Relaxed structures from a DFT study of one HF molecule in organosilicate glass (SiCOH) with two methyl groups to three Si (modelled as Si27C18O45H54)

They can include metastable forms, forms that only their symmetry keeps from distorting, and reference structures, such as a clean host or a free molecule. Many lattices were held, and may come from another functional. Learned potentials proposed many of the starting structures, and made any amorphous part.

A cell of the film with one added HF (18 C, 1 F, 55 H, 45 O and 27 Si atoms), relaxed in r2SCAN+rVV10:
146
Lattice="12.0142 -0.9735 0.2358 -0.9962 12.2226 0.3549 0.2379 0.334 12.0871" pbc="T T T"
H 6.129 2.722 0.278
O 0.537 6.089 0.309
H 3.46 1.594 0.583
Si 2.023 5.5 0.571
H 7.807 2.464 0.788
O 4.131 8.758 0.957
Si 11.225 5.447 1.426
H 10.023 9.754 1.424
H 9.206 11.304 1.619
O 7.968 6.014 1.83
H -0.418 8.771 1.886
O 10.782 4.115 2.249
O 2.265 5.364 2.158
C 9.75 10.522 2.154
H 11.37 1.06 2.381
O 5.785 7.34 2.439
C -0.526 7.8 2.378
Si 4.642 8.483 2.453
H 10.675 10.97 2.527
H 9.651 1.385 2.585
Si 7.292 7.006 2.898
H 0.36 7.625 2.998
O 8.134 8.369 3.041
H 1.618 9.82 2.969
C 10.624 1.44 3.085
O 5.216 9.864 3.069
H 10.632 6.886 3.294
H 3.365 2.763 3.362
H 7.345 3.68 3.397
O 3.427 7.968 3.384
Si 8.751 9.798 3.511
H 0.706 11.25 3.47
Si 11.01 3.173 3.56
H 7.619 1.958 3.729
Si 2.054 4.834 3.679
O 0.54 4.279 3.825
C 1.509 10.568 3.76
H 2.442 11.14 3.799
H 5.755 0.309 3.913
H 4.336 4.122 3.949
H 10.596 0.775 3.954
O 7.51 10.761 3.978
H 1.083 2.001 4.059
C 3.371 3.61 4.055
C 7.371 2.922 4.186
O 7.272 6.209 4.296
Si 5.977 10.41 4.405
H 0.614 0.363 4.537
H 6.366 2.838 4.613
C 6.075 -0.357 4.719
O 2.21 6.093 4.708
H 2.265 0.926 4.833
C 1.216 1.235 4.82
O 10.056 3.671 4.776
O 9.677 9.535 4.825
Si 3.079 7.434 4.874
H 3.298 3.234 5.078
H 6.689 0.22 5.415
O -0.3 9.014 5.354
Si 1.155 9.739 5.367
Si 8.615 3.365 5.474
O 6.034 9.206 5.511
H 4.185 11.529 5.613
O 4.426 7.143 5.729
O 9.318 7.058 5.748
O 2.252 8.574 5.658
Si 7.929 6.239 5.776
Si 10.172 8.418 5.878
O 8.177 4.731 6.264
Si 0.638 1.755 6.483
Si 5.606 7.98 6.47
H 7.811 11.256 6.537
O 8.721 2.179 6.568
O 1.197 10.783 6.604
O 11.048 0.988 6.673
H 5.005 4.821 6.745
O 6.867 6.994 6.736
O 1.347 3.119 7.03
H 5.708 3.271 7.225
H 1.241 6.224 7.293
Si 9.571 1.035 7.355
O 10.047 9.05 7.359
O 0.992 0.555 7.532
H 3.985 3.581 7.486
C 4.979 4.038 7.508
C 7.758 11.62 7.567
H 2.889 5.773 7.73
O 5.147 8.499 7.929
H 6.709 11.644 7.878
H 4.021 0.281 8.008
C 1.85 5.746 8.067
Si 0.873 11.428 8.058
H 8.284 10.89 8.189
H 11.316 6.423 8.304
Si 1.233 4.041 8.378
O 9.693 1.431 8.927
Si 10.504 8.662 8.875
O -0.073 10.399 8.942
C 2.451 11.76 8.928
H 1.77 6.346 8.982
H 9.689 6.357 8.979
H 3.063 10.857 9.025
O 11.691 3.158 9.06
C 10.666 6.847 9.077
Si 5.428 4.658 9.191
O 5.322 6.275 9.327
Si 5.529 7.866 9.387
O 6.939 4.153 9.499
O 2.071 3.282 9.555
O 7.057 8.241 9.746
Si 10.461 2.501 9.889
O 9.44 9.341 9.884
H 2.261 12.171 9.922
H 11.076 6.566 10.053
O 9.433 3.707 10.238
O 4.471 4.037 10.35
O 4.552 8.56 10.467
H -0.226 11.153 10.472
H 7.057 11.245 10.548
H 1.492 9.015 10.613
Si 8.085 9.034 10.729
Si 3.06 3.406 10.838
Si 7.943 4.046 10.766
H 4.085 1.189 11.117
H 11.658 0.792 11.201
F -0.224 11.654 11.283
C 11.041 1.67 11.423
O 7.967 5.534 11.424
H 2.208 10.428 11.408
C 7.381 10.6 11.371
C 2.024 9.355 11.507
C 3.331 1.777 11.649
H 7.344 1.797 11.588
H 2.41 1.187 11.7
Si 3.589 8.442 11.764
O 2.39 4.405 11.938
H 8.142 11.146 11.937
H 10.186 1.342 12.024
H 11.629 2.367 12.031
C 7.373 2.808 12.009
O 3.347 6.859 12.049
O 8.5 8.051 11.96
H 6.521 10.416 12.024
O 10.329 6.167 12.417
Si 8.755 6.522 12.403
H 1.356 9.221 12.363

A cell of the film with one added HF (18 C, 1 F, 55 H, 45 O and 27 Si atoms), relaxed in r2SCAN+rVV10:
146
Lattice="12.0142 -0.9735 0.2358 -0.9962 12.2226 0.3549 0.2379 0.334 12.0871" pbc="T T T"
O 0.506 6.076 0.339
H 3.673 1.623 0.494
H 6.202 2.889 0.487
Si 1.999 5.494 0.571
H 7.898 2.63 0.929
O 4.138 8.697 0.932
Si 11.177 5.424 1.432
H 9.963 9.72 1.385
H 9.225 11.31 1.618
O 7.896 6.022 1.738
H -0.449 8.736 1.924
C 9.739 10.494 2.128
O 10.719 4.082 2.233
O 2.297 5.387 2.151
H 11.366 1.021 2.411
Si 4.615 8.46 2.444
O 5.747 7.309 2.492
H 10.686 10.889 2.508
H 9.643 1.34 2.607
C 11.424 6.79 2.64
Si 7.277 6.982 2.869
H 1.549 9.786 2.917
H 0.275 7.568 3.047
O 8.114 8.35 3.006
O 5.184 9.854 3.033
C 10.616 1.411 3.105
H 10.552 6.861 3.299
H 3.365 2.766 3.373
O 3.382 7.972 3.365
H 0.721 11.265 3.432
Si 10.996 3.155 3.548
H 7.341 3.614 3.462
Si 8.721 9.782 3.485
Si 2.052 4.841 3.663
C 1.502 10.548 3.699
H 2.46 11.079 3.697
H 7.651 1.9 3.81
O 0.537 4.28 3.765
H 5.744 0.319 3.886
O 7.479 10.752 3.925
H 10.592 0.765 3.988
H 4.33 4.126 3.973
H 1.06 2.023 4.106
C 3.362 3.617 4.062
O 7.338 6.149 4.245
C 7.392 2.865 4.259
Si 5.946 10.406 4.367
H 0.616 0.363 4.531
H 6.395 2.768 4.7
O 2.182 6.093 4.703
H 2.263 0.935 4.83
C 1.211 1.231 4.837
O 10.072 3.657 4.786
O 9.637 9.536 4.803
Si 3.049 7.438 4.859
C 5.039 11.852 5.039
H 3.269 3.243 5.085
Si 1.166 9.775 5.339
H 6.623 0.184 5.421
O -0.308 9.088 5.372
Si 8.648 3.352 5.519
O 6.013 9.204 5.474
H 4.126 11.505 5.539
O 2.229 8.58 5.644
Si 7.956 6.23 5.74
O 4.407 7.141 5.7
O 9.338 7.058 5.716
Si 10.151 8.444 5.875
O 8.202 4.736 6.275
Si 5.6 7.971 6.429
Si 0.642 1.704 6.519
O 1.289 10.866 6.524
H 7.718 11.299 6.528
O 11.048 0.905 6.72
O 8.786 2.213 6.653
O 6.867 6.988 6.664
H 4.803 4.922 6.821
O 1.322 3.093 7.053
H 5.797 3.492 7.12
H 1.207 6.216 7.31
Si 9.573 0.998 7.402
O 9.969 9.06 7.352
H 4.083 3.475 7.547
C 4.981 4.102 7.521
O 1.04 0.518 7.564
C 7.693 11.627 7.572
H 2.859 5.768 7.73
O 5.157 8.465 7.902
H 6.653 11.698 7.907
H 4.093 0.215 8.036
Si 0.928 11.38 8.033
C 1.823 5.734 8.076
H 8.201 10.853 8.154
H 11.113 6.373 8.266
Si 1.216 4.026 8.389
Si 10.519 8.676 8.849
O 0.008 10.258 8.778
F 6.485 1.459 8.894
C 2.5 11.687 8.923
O 9.729 1.363 8.982
H 1.745 6.331 8.993
H 9.523 6.439 9.024
H 3.106 10.778 9.005
H 6.724 2.366 9.07
O 11.679 3.147 9.091
C 10.538 6.851 9.068
Si 5.437 4.687 9.213
O 5.552 6.291 9.345
Si 5.609 7.899 9.364
O 2.062 3.276 9.57
O 6.882 3.972 9.573
O 7.111 8.386 9.686
Si 10.465 2.466 9.92
O 9.527 9.432 9.893
H 2.314 12.072 9.927
H 10.981 6.544 10.02
O 9.405 3.651 10.256
O 4.408 4.19 10.361
O 4.587 8.517 10.448
H 1.517 9.092 10.565
H 7.1 11.336 10.573
Si 8.149 9.128 10.698
Si 3.053 3.441 10.842
Si 7.949 4.04 10.823
H 4.174 1.266 10.976
H 11.696 0.817 11.261
O 7.969 5.59 11.306
C 7.433 10.673 11.38
C 11.056 1.68 11.475
C 2.047 9.362 11.482
H 2.254 10.434 11.453
C 3.456 1.813 11.596
H 2.563 1.193 11.726
Si 3.597 8.412 11.725
H 7.346 1.882 11.847
O 8.522 8.091 11.905
O 2.341 4.376 11.971
O 3.305 6.833 11.987
H 6.572 10.455 12.021
H 8.176 11.218 11.969
H 10.207 1.336 12.075
H 11.627 2.395 12.077
C 7.419 2.922 12.188
Si 8.739 6.556 12.336
H 1.373 9.175 12.325
O 10.301 6.156 12.404

A cell of the film with one added HF (18 C, 1 F, 55 H, 45 O and 27 Si atoms), relaxed in r2SCAN+rVV10:
146
Lattice="12.0142 -0.9735 0.2358 -0.9962 12.2226 0.3549 0.2379 0.334 12.0871" pbc="T T T"
O 0.526 6.125 0.335
H 1.16 8.901 0.319
H 6.151 2.867 0.391
H 3.595 1.652 0.571
Si 2.014 5.53 0.555
H 7.834 2.562 0.839
O 4.163 8.723 0.944
F 5.69 -0.221 1.183
Si 11.203 5.459 1.441
H 10.027 9.709 1.417
H 9.265 11.291 1.632
O 7.939 6.003 1.789
H -0.415 8.75 1.996
H 4.876 11.186 1.993
O 2.311 5.407 2.136
O 10.738 4.101 2.211
C 9.788 10.486 2.151
H 11.388 1.041 2.367
C -0.553 7.764 2.45
Si 4.648 8.459 2.446
O 5.792 7.331 2.487
H 10.726 10.899 2.533
H 9.664 1.355 2.559
Si 7.311 6.981 2.893
O 8.16 8.341 3.027
H 1.603 9.784 2.962
O 5.224 9.89 3.002
C 10.635 1.423 3.062
H 0.316 7.552 3.083
H 3.362 2.774 3.35
H 7.341 3.678 3.388
H 10.593 6.842 3.351
O 3.44 7.999 3.403
Si 11.004 3.165 3.521
Si 8.772 9.768 3.505
H 0.685 11.216 3.451
Si 2.059 4.853 3.644
H 7.611 1.955 3.705
C 1.499 10.546 3.739
H 2.423 11.135 3.75
O 0.541 4.3 3.752
H 5.771 0.288 3.876
H 10.609 0.771 3.94
O 7.522 10.735 3.941
C 3.361 3.621 4.042
H 4.332 4.126 3.956
H 1.069 2.017 4.097
C 7.371 2.915 4.173
O 7.317 6.169 4.279
Si 5.993 10.399 4.381
H 0.618 0.358 4.518
H 6.368 2.831 4.604
O 2.195 6.106 4.685
H 2.263 0.927 4.831
C 1.212 1.224 4.83
O 10.063 3.649 4.753
O 9.676 9.521 4.831
Si 3.073 7.437 4.882
C 5.09 11.85 5.044
H 3.264 3.246 5.064
H 6.698 0.206 5.385
O -0.291 9.057 5.42
O 6.018 9.157 5.434
Si 1.174 9.762 5.378
Si 8.622 3.345 5.456
H 4.195 11.513 5.581
O 9.345 7.038 5.735
O 4.416 7.118 5.736
O 2.254 8.578 5.667
Si 7.958 6.217 5.766
Si 10.166 8.419 5.907
O 8.2 4.71 6.261
Si 5.613 7.958 6.444
Si 0.629 1.702 6.505
O 8.726 2.151 6.541
H 7.78 11.232 6.523
O 1.289 10.847 6.57
O 11.038 0.94 6.683
O 6.88 6.981 6.703
H 4.955 4.857 6.752
O 1.334 3.068 7.054
H 5.727 3.334 7.211
Si 9.555 1.003 7.344
H 1.197 6.18 7.288
O 9.964 9.032 7.381
O 0.97 0.497 7.55
H 3.998 3.575 7.507
C 4.974 4.071 7.512
C 7.728 11.595 7.554
H 2.852 5.75 7.729
O 5.181 8.517 7.896
H 6.679 11.626 7.867
H 3.999 0.289 8.064
C 1.812 5.713 8.065
Si 0.884 11.382 8.06
H 8.252 10.859 8.171
H 11.141 6.358 8.284
Si 1.216 4.004 8.39
O -0.018 10.256 8.819
O 9.658 1.407 8.915
Si 10.505 8.645 8.881
H 1.723 6.32 8.974
H 9.546 6.391 9.035
C 2.436 11.748 8.966
O 11.674 3.112 9.074
C 10.554 6.82 9.086
H 3.07 10.862 9.068
Si 5.43 4.692 9.193
O 5.38 6.314 9.319
Si 5.56 7.908 9.367
O 6.92 4.139 9.517
O 2.064 3.261 9.573
O 7.079 8.32 9.726
Si 10.427 2.467 9.886
O 9.493 9.379 9.92
H 10.996 6.514 10.039
H 2.223 12.146 9.961
O 9.413 3.678 10.244
O 4.44 4.118 10.348
O 4.556 8.59 10.435
H 1.495 9.197 10.64
H 7.244 11.375 10.56
Si 8.111 9.089 10.725
Si 3.058 3.437 10.845
Si 7.936 4.064 10.777
H 4.088 1.212 11.105
H 11.618 0.748 11.177
C 10.992 1.615 11.416
O 8.003 5.585 11.357
C 7.399 10.653 11.368
H 2.278 10.505 11.548
C 2.052 9.434 11.551
C 3.384 1.827 11.672
H 7.269 1.872 11.724
Si 3.596 8.463 11.733
H 2.46 1.255 11.812
O 2.353 4.428 11.933
H 6.435 10.478 11.858
H 10.132 1.27 12
H 11.574 2.301 12.043
O 3.319 6.882 11.987
O 8.477 8.094 11.966
C 7.366 2.901 12.086
H 8.072 11.115 12.096
O 10.333 6.232 12.427
Si 8.753 6.559 12.376

A cell of the film with one added HF (18 C, 1 F, 55 H, 45 O and 27 Si atoms), relaxed in r2SCAN+rVV10:
146
Lattice="12.0142 -0.9735 0.2358 -0.9962 12.2226 0.3549 0.2379 0.334 12.0871" pbc="T T T"
H 3.818 1.495 0.329
O 0.54 5.941 0.308
H 6.122 2.83 0.354
Si 2.046 5.443 0.609
H 7.8 2.533 0.835
O 4.076 8.699 0.937
H 1.741 2.847 1.05
Si 11.23 5.345 1.426
H 10.017 9.765 1.415
H 9.253 11.349 1.608
F 1.461 2.203 1.707
O 7.995 6.044 1.809
H -0.427 8.671 1.9
C 9.766 10.546 2.141
O 10.762 4.02 2.242
O 2.286 5.348 2.194
O 5.793 7.345 2.397
C -0.485 7.69 2.382
Si 4.627 8.465 2.426
H 10.697 10.965 2.534
H 11.291 0.973 2.58
H 9.575 1.366 2.755
Si 7.3 7.028 2.872
H 1.546 9.815 2.892
H 0.435 7.534 2.957
O 8.127 8.401 3.012
O 5.187 9.868 3.001
C 10.551 1.411 3.251
H 10.707 6.747 3.342
H 3.318 2.725 3.427
O 3.442 7.945 3.388
H 0.775 11.322 3.419
H 7.321 3.669 3.482
Si 8.726 9.838 3.483
Si 10.992 3.157 3.612
Si 2.051 4.815 3.722
C 1.525 10.572 3.682
H 2.502 11.067 3.687
H 5.728 0.357 3.824
H 7.622 1.956 3.834
O 0.521 4.309 3.862
O 7.469 10.8 3.902
H 4.323 4.077 3.995
H 1.034 2.003 4.124
C 3.351 3.58 4.107
H 10.498 0.803 4.16
C 7.371 2.923 4.282
O 7.272 6.23 4.271
Si 5.937 10.444 4.332
C 6.019 -0.326 4.627
H 0.586 0.358 4.577
H 6.375 2.836 4.726
O 2.231 6.083 4.736
H 2.239 0.924 4.845
O 10.049 3.75 4.799
O 9.62 9.596 4.817
C 1.189 1.226 4.869
Si 3.075 7.443 4.884
H 3.273 3.221 5.137
O -0.32 9.118 5.325
Si 1.161 9.789 5.311
H 6.613 0.235 5.354
Si 8.633 3.417 5.533
O 5.997 9.261 5.458
H 4.11 11.558 5.488
O 2.214 8.586 5.62
Si 7.936 6.292 5.748
O 9.334 7.092 5.679
O 4.413 7.192 5.769
Si 10.145 8.477 5.854
O 8.167 4.796 6.287
Si 5.612 8.051 6.454
O 1.271 10.863 6.515
H 7.715 11.364 6.523
Si 0.652 1.705 6.554
O 8.799 2.265 6.654
H 4.996 4.848 6.72
O 6.89 7.083 6.694
O 11.059 0.929 6.787
O 1.346 3.088 7.09
H 5.722 3.307 7.197
H 1.191 6.217 7.262
O 9.969 9.069 7.342
Si 9.569 1.051 7.421
H 4.003 3.607 7.492
C 4.994 4.071 7.49
O 1.06 0.514 7.596
C 7.679 11.684 7.569
H 2.84 5.797 7.731
O 5.2 8.592 7.922
H 6.631 11.739 7.883
H 4.093 0.147 8.032
Si 0.918 11.355 8.03
C 1.795 5.761 8.053
H 11.079 6.358 8.247
H 8.176 10.903 8.153
Si 1.205 4.055 8.397
Si 10.5 8.665 8.838
O -0.007 10.238 8.776
H 3.1 10.684 8.937
C 2.509 11.606 8.909
O 9.674 1.408 9.007
H 1.691 6.378 8.954
H 9.483 6.436 8.991
C 10.502 6.838 9.046
O 11.667 3.146 9.092
Si 5.468 4.72 9.152
O 5.442 6.336 9.24
Si 5.586 7.928 9.365
O 6.938 4.138 9.511
O 2.055 3.355 9.608
O 7.094 8.335 9.763
Si 10.446 2.499 9.941
O 9.504 9.418 9.879
H 2.348 11.949 9.932
H 10.932 6.521 10.001
O 9.422 3.707 10.284
O 4.456 4.21 10.325
O 4.552 8.521 10.454
H 1.473 8.956 10.546
H 7.149 11.305 10.623
Si 8.163 9.087 10.735
H 4.241 1.257 10.755
Si 3.135 3.427 10.803
Si 7.933 4.07 10.789
H 11.696 0.85 11.281
C 3.555 1.757 11.445
O 7.965 5.577 11.402
H 2.146 10.335 11.427
C 7.446 10.627 11.43
C 11.034 1.698 11.489
C 1.981 9.255 11.468
H 2.668 1.13 11.577
H 7.282 1.857 11.674
Si 3.569 8.377 11.73
O 8.602 8.068 11.931
O 3.337 6.782 12.011
H 6.563 10.411 12.042
H 8.177 11.153 12.05
H 10.182 1.329 12.07
H 11.575 2.413 12.119
C 7.349 2.877 12.069
O 2.479 4.274 12.072
H 1.304 9.057 12.304
O 10.351 6.103 12.413
Si 8.794 6.533 12.384

A cell of the film with one added HF (18 C, 1 F, 55 H, 45 O and 27 Si atoms), relaxed in r2SCAN+rVV10:
146
Lattice="12.0142 -0.9735 0.2358 -0.9962 12.2226 0.3549 0.2379 0.334 12.0871" pbc="T T T"
H 3.29 1.435 0.437
O 0.509 6.018 0.412
H 1.084 8.819 0.441
H 7.631 2.22 0.499
Si 2.028 5.501 0.616
O 4.13 8.724 0.948
H 9.829 9.775 1.252
Si 11.179 5.405 1.486
H 9.139 11.364 1.57
O 7.966 6.002 1.843
H -0.615 8.796 1.793
C 9.666 10.526 2.032
O 2.353 5.421 2.191
O 10.752 4.136 2.408
O 5.766 7.299 2.446
Si 4.643 8.463 2.446
H 10.645 10.894 2.354
H 11.386 1.066 2.472
C 11.383 6.875 2.575
H 9.673 1.398 2.722
Si 7.278 6.985 2.909
H 0.29 7.769 2.926
H 1.583 9.816 2.95
O 8.093 8.368 3.04
O 5.245 9.845 3.032
C 10.657 1.441 3.198
H 3.44 2.799 3.33
H 10.555 6.908 3.29
O 3.428 7.994 3.4
Si 8.733 9.811 3.445
H 0.68 11.251 3.456
H 7.492 3.439 3.649
Si 11.07 3.169 3.679
Si 2.134 4.853 3.698
C 1.492 10.573 3.734
H 2.423 11.148 3.745
O 0.631 4.267 3.826
H 5.781 0.336 3.91
H 4.425 4.136 3.948
O 7.513 10.786 3.949
C 3.457 3.627 4.045
H 10.647 0.763 4.058
H 7.82 1.764 4.134
H 1.137 2.041 4.144
O 7.262 6.179 4.308
Si 5.985 10.411 4.372
C 7.547 2.756 4.505
H 0.692 0.386 4.586
O 2.254 6.1 4.743
O 9.728 9.573 4.71
H 2.339 0.957 4.877
C 1.288 1.256 4.883
H 6.547 2.69 4.946
Si 3.093 7.463 4.895
O 10.207 3.646 4.972
C 5.033 11.83 5.043
H 3.388 3.22 5.056
O -0.301 9.052 5.362
Si 1.157 9.772 5.362
H 6.57 0.125 5.484
O 6.072 9.225 5.492
H 4.096 11.456 5.473
Si 8.783 3.384 5.721
O 9.313 7.116 5.652
O 2.247 8.599 5.662
Si 7.948 6.272 5.775
O 4.442 7.189 5.752
Si 10.164 8.476 5.813
O 8.263 4.803 6.338
Si 5.633 8.023 6.475
Si 0.729 1.74 6.564
O 1.217 10.842 6.569
H 5.224 4.714 6.663
O 6.888 7.027 6.741
H 7.665 11.449 6.665
O 11.119 0.84 6.79
O 8.971 2.355 6.963
O 1.312 3.187 7.05
H 1.16 6.336 7.199
H 5.352 3.087 7.346
H 3.787 3.905 7.298
O 9.95 9.114 7.275
C 8.683 -0.476 7.364
C 4.856 4.059 7.458
O 1.203 0.603 7.628
Si 9.706 1.032 7.557
H 2.82 5.929 7.642
H 7.654 -0.34 7.713
O 5.178 8.583 7.921
C 1.782 5.882 7.977
H 4.149 -0.059 8.085
Si 0.896 11.357 8.088
H 11.148 6.397 8.18
Si 1.177 4.186 8.337
H 8.136 10.913 8.27
Si 10.419 8.672 8.785
O -0.137 10.327 8.814
H 9.521 6.388 8.861
H 1.69 6.495 8.883
O 11.627 3.34 8.997
C 10.515 6.843 8.954
H 3.006 10.496 9.02
C 2.498 11.465 8.975
Si 5.285 4.72 9.124
O 10.006 1.281 9.169
O 5.064 6.326 9.25
O 6.834 4.337 9.386
Si 5.408 7.892 9.384
O 1.959 3.477 9.575
O 9.295 9.297 9.77
Si 10.499 2.669 9.942
H 10.922 6.545 9.927
O 6.934 8.109 9.851
H 10.883 0.013 9.979
O 9.27 3.709 10.018
H 2.368 11.838 9.991
O 4.42 4.024 10.313
O 4.41 8.626 10.422
F 11.426 -0.535 10.535
Si 7.815 4.044 10.636
H 6.864 11.073 10.633
Si 8.038 8.934 10.722
Si 2.992 3.447 10.82
H 1.363 9.171 10.76
H 3.917 1.179 10.905
H 7.179 1.721 11.181
C 7.321 10.471 11.427
H 2.231 1.195 11.456
C 3.181 1.741 11.486
O 7.896 5.424 11.487
H 11.94 1.551 11.6
C 11.094 2.24 11.625
C 7.212 2.676 11.717
C 1.94 9.402 11.66
H 2.119 10.48 11.685
Si 3.517 8.472 11.769
O 8.577 7.947 11.903
H 8.105 11.074 11.893
O 2.433 4.388 12.024
O 3.275 6.881 12.003
H 6.205 2.894 12.085
H 10.294 1.766 12.204
H 11.397 3.15 12.151
H 6.546 10.254 12.168
O 10.294 5.983 12.424
Si 8.741 6.425 12.405

A cell of the film with one added HF (18 C, 1 F, 55 H, 45 O and 27 Si atoms), relaxed in r2SCAN+rVV10:
146
Lattice="12.0142 -0.9735 0.2358 -0.9962 12.2226 0.3549 0.2379 0.334 12.0871" pbc="T T T"
H 3.266 1.426 0.415
O 0.509 6.029 0.438
H 7.635 2.276 0.549
H 1.111 8.831 0.467
Si 2.027 5.501 0.611
O 4.156 8.699 0.941
H 9.798 9.775 1.236
Si 11.171 5.422 1.497
H 9.127 11.367 1.582
O 7.958 5.995 1.829
H -0.61 8.812 1.801
C 9.654 10.519 2.026
O 2.385 5.411 2.179
H 10.641 10.874 2.336
O 10.727 4.155 2.414
Si 4.65 8.449 2.446
H 11.369 1.073 2.454
O 5.766 7.281 2.473
C 11.374 6.891 2.584
H 9.657 1.409 2.713
Si 7.284 6.968 2.914
H 0.273 7.779 2.947
H 1.591 9.809 2.947
O 8.097 8.353 3.048
O 5.253 9.834 3.025
C 10.645 1.449 3.184
H 3.443 2.787 3.342
H 10.538 6.933 3.29
O 3.424 7.994 3.393
Si 8.734 9.799 3.445
H 0.664 11.231 3.448
Si 11.065 3.174 3.67
H 7.505 3.418 3.672
Si 2.139 4.847 3.684
C 1.485 10.566 3.729
H 2.407 11.157 3.741
O 0.633 4.266 3.789
H 5.782 0.322 3.904
H 10.637 0.769 4.042
H 4.425 4.125 3.96
O 7.515 10.774 3.952
H 1.122 2.036 4.138
C 3.455 3.62 4.052
H 7.83 1.745 4.169
O 7.288 6.151 4.306
Si 5.985 10.398 4.369
C 7.562 2.741 4.533
H 0.681 0.38 4.578
O 2.247 6.096 4.728
O 9.735 9.566 4.707
H 2.33 0.951 4.858
C 1.279 1.249 4.873
Si 3.088 7.457 4.886
H 6.564 2.682 4.978
O 10.224 3.637 4.984
C 5.029 11.816 5.037
H 3.377 3.22 5.065
O -0.299 9.05 5.374
Si 1.16 9.768 5.361
H 6.56 0.11 5.483
O 6.071 9.209 5.487
H 4.089 11.44 5.46
Si 8.803 3.376 5.74
O 9.314 7.118 5.666
O 4.438 7.176 5.742
O 2.248 8.594 5.658
Si 7.958 6.26 5.78
Si 10.166 8.477 5.819
O 8.283 4.797 6.353
Si 5.63 8.007 6.468
Si 0.732 1.729 6.559
O 1.23 10.842 6.563
H 5.182 4.742 6.667
O 6.881 7.008 6.732
H 7.637 11.465 6.67
O 11.121 0.804 6.801
O 8.996 2.351 6.985
O 1.3 3.186 7.033
H 1.152 6.333 7.166
H 5.368 3.111 7.33
H 3.78 3.884 7.316
O 9.949 9.123 7.278
C 8.669 -0.478 7.373
C 4.846 4.067 7.46
O 1.233 0.607 7.625
Si 9.714 1.016 7.572
H 2.807 5.929 7.63
H 7.646 -0.334 7.734
O 5.176 8.568 7.914
C 1.765 5.885 7.954
H 4.168 -0.073 8.09
Si 0.913 11.354 8.084
H 11.151 6.405 8.181
Si 1.161 4.189 8.317
H 8.119 10.898 8.259
Si 10.425 8.681 8.786
O -0.128 10.33 8.807
H 9.522 6.397 8.859
H 1.662 6.502 8.855
O 11.609 3.338 8.972
C 10.516 6.852 8.954
H 3.02 10.473 8.996
C 2.517 11.444 8.969
Si 5.279 4.715 9.131
O 10.02 1.26 9.183
O 5.084 6.323 9.265
O 6.822 4.307 9.397
Si 5.416 7.892 9.381
O 1.945 3.486 9.556
O 6.942 8.13 9.841
O 9.309 9.309 9.778
Si 10.499 2.663 9.939
H 10.923 6.553 9.927
H 10.93 0.004 9.992
O 9.261 3.689 10.016
H 2.39 11.798 9.992
O 4.402 4.026 10.315
O 4.413 8.627 10.415
F 11.487 -0.529 10.549
Si 7.815 4.046 10.642
H 6.856 11.082 10.616
Si 8.041 8.952 10.72
Si 2.969 3.449 10.808
H 1.366 9.191 10.785
H 3.874 1.175 10.877
H 7.177 1.742 11.256
H 2.193 1.203 11.441
C 7.328 10.497 11.412
C 3.148 1.74 11.467
O 7.913 5.449 11.454
H 11.947 1.564 11.61
C 11.105 2.259 11.623
C 1.957 9.412 11.678
H 2.146 10.489 11.706
C 7.216 2.711 11.765
Si 3.526 8.467 11.765
O 8.568 7.967 11.909
H 8.118 11.111 11.853
O 2.405 4.391 12.011
O 3.269 6.877 11.986
H 6.21 2.944 12.128
H 11.413 3.176 12.133
H 10.303 1.799 12.211
H 6.568 10.291 12.172
O 10.299 6.009 12.423
Si 8.742 6.44 12.395
